Relaxed structures: Ti2Si

In Ti2Si, one Si atom in 8 was replaced by C, Zn or Ge. All runs used one cell of 24 atoms, in which the atoms and the lattice relaxed.

Ti2Si (I4/mcm), relaxed in BEEF-vdW (VASP):
{"group": "I4/mcm", "cell": {"a": 6.139, "c": 4.935}, "sites": [["Si", "4a", 0, 0, 0.25], ["Ti", "8h", 0.1538, 0.3462, 0]]}

Ti2Si (I4/mcm), relaxed in r2SCAN+D3(BJ)-ATM (our DFT code):
{"group": "I4/mcm", "cell": {"a": 6.108, "c": 4.903}, "sites": [["Si", "4a", 0, 0, 0.25], ["Ti", "8h", 0.1535, 0.3465, 0]]}

C substituting for Si in Ti2Si (I4/mcm), 1 in 8, relaxed in r2SCAN (our DFT code):
{"group": "I422", "cell": {"a": 8.569, "c": 9.773}, "sites": [["C", "2b", 0, 0, 0.5], ["Si", "2a", 0, 0, 0], ["Si", "4c", 0, 0.5, 0], ["Si", "4d", 0, 0.5, 0.25], ["Si", "4e", 0, 0, 0.2486], ["Ti", "16k", 0.0901, 0.2405, 0.3819], ["Ti", "16k", 0.0997, 0.2503, 0.8751]]}

C substituting for Si in Ti2Si (I4/mcm), 1 in 8, relaxed in PBEsol (our DFT code):
{"group": "I422", "cell": {"a": 8.496, "c": 9.741}, "sites": [["C", "2b", 0, 0, 0.5], ["Si", "2a", 0, 0, 0], ["Si", "4c", 0, 0.5, 0], ["Si", "4d", 0, 0.5, 0.25], ["Si", "4e", 0, 0, 0.249], ["Ti", "16k", 0.0901, 0.24, 0.3825], ["Ti", "16k", 0.1002, 0.2501, 0.8751]]}

C substituting for Si in Ti2Si (I4/mcm), 1 in 8, relaxed in BEEF-vdW (VASP):
{"group": "I422", "cell": {"a": 8.577, "c": 9.805}, "sites": [["C", "2b", 0, 0, 0.5], ["Si", "2a", 0, 0, 0], ["Si", "4c", 0, 0.5, 0], ["Si", "4d", 0, 0.5, 0.25], ["Si", "4e", 0, 0, 0.2487], ["Ti", "16k", 0.09, 0.2404, 0.3819], ["Ti", "16k", 0.0995, 0.2501, 0.875]]}

C substituting for Si in Ti2Si (I4/mcm), 1 in 8, relaxed in r2SCAN+D3(BJ)-ATM (our DFT code):
{"group": "I422", "cell": {"a": 8.536, "c": 9.735}, "sites": [["C", "2b", 0, 0, 0.5], ["Si", "2a", 0, 0, 0], ["Si", "4c", 0, 0.5, 0], ["Si", "4d", 0, 0.5, 0.25], ["Si", "4e", 0, 0, 0.2488], ["Ti", "16k", 0.0904, 0.2407, 0.3818], ["Ti", "16k", 0.0998, 0.2502, 0.875]]}

C substituting for Si in Ti2Si (I4/mcm), 1 in 8, relaxed in HSE06 (our DFT code):
{"group": "I422", "cell": {"a": 8.552, "c": 9.706}, "sites": [["C", "2b", 0, 0, 0.5], ["Si", "2a", 0, 0, 0], ["Si", "4c", 0, 0.5, 0], ["Si", "4d", 0, 0.5, 0.25], ["Si", "4e", 0, 0, 0.2501], ["Ti", "16k", 0.0908, 0.2407, 0.3824], ["Ti", "16k", 0.0998, 0.2503, 0.8757]]}

Zn substituting for Si in Ti2Si (I4/mcm), 1 in 8, relaxed in r2SCAN (our DFT code):
{"group": "I422", "cell": {"a": 8.703, "c": 9.845}, "sites": [["Si", "2a", 0, 0, 0], ["Si", "4c", 0, 0.5, 0], ["Si", "4d", 0, 0.5, 0.25], ["Si", "4e", 0, 0, 0.2519], ["Ti", "16k", 0.096, 0.2497, 0.8745], ["Ti", "16k", 0.0981, 0.2522, 0.3726], ["Zn", "2b", 0, 0, 0.5]]}

Zn substituting for Si in Ti2Si (I4/mcm), 1 in 8, relaxed in PBEsol (our DFT code):
{"group": "I422", "cell": {"a": 8.627, "c": 9.818}, "sites": [["Si", "2a", 0, 0, 0], ["Si", "4c", 0, 0.5, 0], ["Si", "4d", 0, 0.5, 0.25], ["Si", "4e", 0, 0, 0.2518], ["Ti", "16k", 0.0964, 0.2497, 0.8745], ["Ti", "16k", 0.0984, 0.2521, 0.3725], ["Zn", "2b", 0, 0, 0.5]]}

Zn substituting for Si in Ti2Si (I4/mcm), 1 in 8, relaxed in BEEF-vdW (VASP):
{"group": "I422", "cell": {"a": 8.711, "c": 9.895}, "sites": [["Si", "2a", 0, 0, 0], ["Si", "4c", 0, 0.5, 0], ["Si", "4d", 0, 0.5, 0.25], ["Si", "4e", 0, 0, 0.2508], ["Ti", "16k", 0.0959, 0.2499, 0.8745], ["Ti", "16k", 0.0981, 0.2526, 0.3717], ["Zn", "2b", 0, 0, 0.5]]}

Zn substituting for Si in Ti2Si (I4/mcm), 1 in 8, relaxed in r2SCAN+D3(BJ)-ATM (our DFT code):
{"group": "I422", "cell": {"a": 8.666, "c": 9.811}, "sites": [["Si", "2a", 0, 0, 0], ["Si", "4c", 0, 0.5, 0], ["Si", "4d", 0, 0.5, 0.25], ["Si", "4e", 0, 0, 0.2518], ["Ti", "16k", 0.0962, 0.2497, 0.8746], ["Ti", "16k", 0.0982, 0.2522, 0.3726], ["Zn", "2b", 0, 0, 0.5]]}

Zn substituting for Si in Ti2Si (I4/mcm), 1 in 8, relaxed in HSE06 (our DFT code):
{"group": "I422", "cell": {"a": 8.69, "c": 9.789}, "sites": [["Si", "2a", 0, 0, 0], ["Si", "4c", 0, 0.5, 0], ["Si", "4d", 0, 0.5, 0.25], ["Si", "4e", 0, 0, 0.252], ["Ti", "16k", 0.0961, 0.2497, 0.8742], ["Ti", "16k", 0.0989, 0.2526, 0.3719], ["Zn", "2b", 0, 0, 0.5]]}

Ge substituting for Si in Ti2Si (I4/mcm), 1 in 8, relaxed in r2SCAN (our DFT code):
{"group": "I422", "cell": {"a": 8.683, "c": 9.877}, "sites": [["Ge", "2b", 0, 0, 0.5], ["Si", "2a", 0, 0, 0], ["Si", "4c", 0, 0.5, 0], ["Si", "4d", 0, 0.5, 0.25], ["Si", "4e", 0, 0, 0.2469], ["Ti", "16k", 0.0963, 0.2503, 0.8746], ["Ti", "16k", 0.0968, 0.2512, 0.3731]]}

Ge substituting for Si in Ti2Si (I4/mcm), 1 in 8, relaxed in PBEsol (our DFT code):
{"group": "I422", "cell": {"a": 8.611, "c": 9.845}, "sites": [["Ge", "2b", 0, 0, 0.5], ["Si", "2a", 0, 0, 0], ["Si", "4c", 0, 0.5, 0], ["Si", "4d", 0, 0.5, 0.25], ["Si", "4e", 0, 0, 0.2471], ["Ti", "16k", 0.0967, 0.2503, 0.8747], ["Ti", "16k", 0.0972, 0.2511, 0.3732]]}

Ge substituting for Si in Ti2Si (I4/mcm), 1 in 8, relaxed in BEEF-vdW (VASP):
{"group": "I422", "cell": {"a": 8.693, "c": 9.912}, "sites": [["Ge", "2b", 0, 0, 0.5], ["Si", "2a", 0, 0, 0], ["Si", "4c", 0, 0.5, 0], ["Si", "4d", 0, 0.5, 0.25], ["Si", "4e", 0, 0, 0.2467], ["Ti", "16k", 0.0962, 0.2504, 0.8747], ["Ti", "16k", 0.0968, 0.2514, 0.3729]]}

Ge substituting for Si in Ti2Si (I4/mcm), 1 in 8, relaxed in r2SCAN+D3(BJ)-ATM (our DFT code):
{"group": "I422", "cell": {"a": 8.648, "c": 9.841}, "sites": [["Ge", "2b", 0, 0, 0.5], ["Si", "2a", 0, 0, 0], ["Si", "4c", 0, 0.5, 0], ["Si", "4d", 0, 0.5, 0.25], ["Si", "4e", 0, 0, 0.2469], ["Ti", "16k", 0.0965, 0.2503, 0.8746], ["Ti", "16k", 0.0969, 0.2512, 0.3732]]}

Ge substituting for Si in Ti2Si (I4/mcm), 1 in 8, relaxed in HSE06 (our DFT code):
{"group": "I422", "cell": {"a": 8.662, "c": 9.821}, "sites": [["Ge", "2b", 0, 0, 0.5], ["Si", "2a", 0, 0, 0], ["Si", "4c", 0, 0.5, 0], ["Si", "4d", 0, 0.5, 0.25], ["Si", "4e", 0, 0, 0.2471], ["Ti", "16k", 0.0966, 0.2503, 0.8741], ["Ti", "16k", 0.0971, 0.2512, 0.3726]]}
